Relaxed crystal structures

HfSnS3 (Pnma), relaxed in r2SCAN+rVV10:
{"group": "Pnma", "cell": {"a": 9.232, "b": 3.694, "c": 13.889}, "sites": [["Hf", "4c", 0.1605, 0.25, 0.0498], ["Sn", "4c", 0.4562, 0.75, 0.1712], ["S", "4c", 0.9858, 0.75, 0.1067], ["S", "4c", 0.3277, 0.75, 0.9942], ["S", "4c", 0.2691, 0.25, 0.2158]]}

HfSn2S6 (P-31m), relaxed in r2SCAN+rVV10:
{"group": "P-31m", "cell": {"a": 6.345, "c": 5.987}, "sites": [["Hf", "1a", 0, 0, 0], ["Sn", "2c", "1/3", "2/3", 0], ["S", "6k", 0.3337, 0, 0.2434]]}

HfGeS4 (C2/m), relaxed in r2SCAN+rVV10:
{"group": "C2/m", "cell": {"a": 11.618, "b": 7.529, "c": 6.368, "beta": 89.38}, "sites": [["Hf", "4g", 0, 0.2525, 0], ["Ge", "4i", 0.2053, 0.5, 0.1763], ["S", "8j", 0.1316, 0.2571, 0.3077], ["S", "4i", 0.1319, 0.5, 0.8486], ["S", "4i", 0.1004, 0, 0.7912]]}

Al4Hf3S12 (C2/m), relaxed in r2SCAN+rVV10:
{"group": "C2/m", "cell": {"a": 6.329, "b": 11.002, "c": 12.284, "beta": 90.14}, "sites": [["Hf", "2a", 0, 0, 0], ["Hf", "4g", 0, 0.3339, 0], ["Al", "8j", 0.3123, 0.3461, 0.422], ["S", "4i", 0.3329, 0, 0.1156], ["S", "8j", 0.3347, 0.3327, 0.1162], ["S", "4i", 0.6503, 0, 0.3494], ["S", "8j", 0.6677, 0.3393, 0.3884]]}

Al4Hf3S12 (C2/m), relaxed in r2SCAN+rVV10:
{"group": "C2/m", "cell": {"a": 6.313, "b": 10.926, "c": 12.535, "beta": 100.53}, "sites": [["Hf", "2a", 0, 0, 0], ["Hf", "4g", 0, 0.338, 0], ["Al", "8j", 0.4567, 0.3333, 0.3369], ["S", "4i", 0.3728, 0, 0.1162], ["S", "8j", 0.377, 0.3321, 0.1169], ["S", "4i", 0.7768, 0, 0.3566], ["S", "8j", 0.8072, 0.3433, 0.3576]]}

HfSn2S6 (P-3m1), relaxed in r2SCAN+rVV10:
{"group": "P-3m1", "cell": {"a": 3.65, "c": 17.812}, "sites": [["Hf", "1a", 0, 0, 0], ["Sn", "2c", 0, 0, 0.3323], ["S", "2d", "1/3", "2/3", 0.0802], ["S", "2d", "1/3", "2/3", 0.4147], ["S", "2d", "1/3", "2/3", 0.7502]]}

HfSiS4 (C2/m), relaxed in r2SCAN+rVV10:
{"group": "C2/m", "cell": {"a": 11.352, "b": 7.543, "c": 6.358, "beta": 88.59}, "sites": [["Hf", "4g", 0, 0.252, 0], ["Si", "4i", 0.1999, 0.5, 0.1729], ["S", "8j", 0.131, 0.2682, 0.3079], ["S", "4i", 0.1375, 0.5, 0.855], ["S", "4i", 0.1088, 0, 0.798]]}

HfS2 (P63/mmc), relaxed in r2SCAN+rVV10:
{"group": "P6_3/mmc", "cell": {"a": 3.524, "c": 12.45}, "sites": [["Hf", "2c", "1/3", "2/3", 0.25], ["S", "4f", "1/3", "2/3", 0.625]]}

SrHfS3 (Pnma), relaxed in r2SCAN+rVV10:
{"group": "Pnma", "cell": {"a": 7.069, "b": 9.713, "c": 6.702}, "sites": [["Sr", "4c", 0.0786, 0.25, 0.9757], ["Hf", "4b", 0, 0, 0.5], ["S", "4c", 0.4827, 0.25, 0.0954], ["S", "8d", 0.303, 0.0485, 0.6923]]}
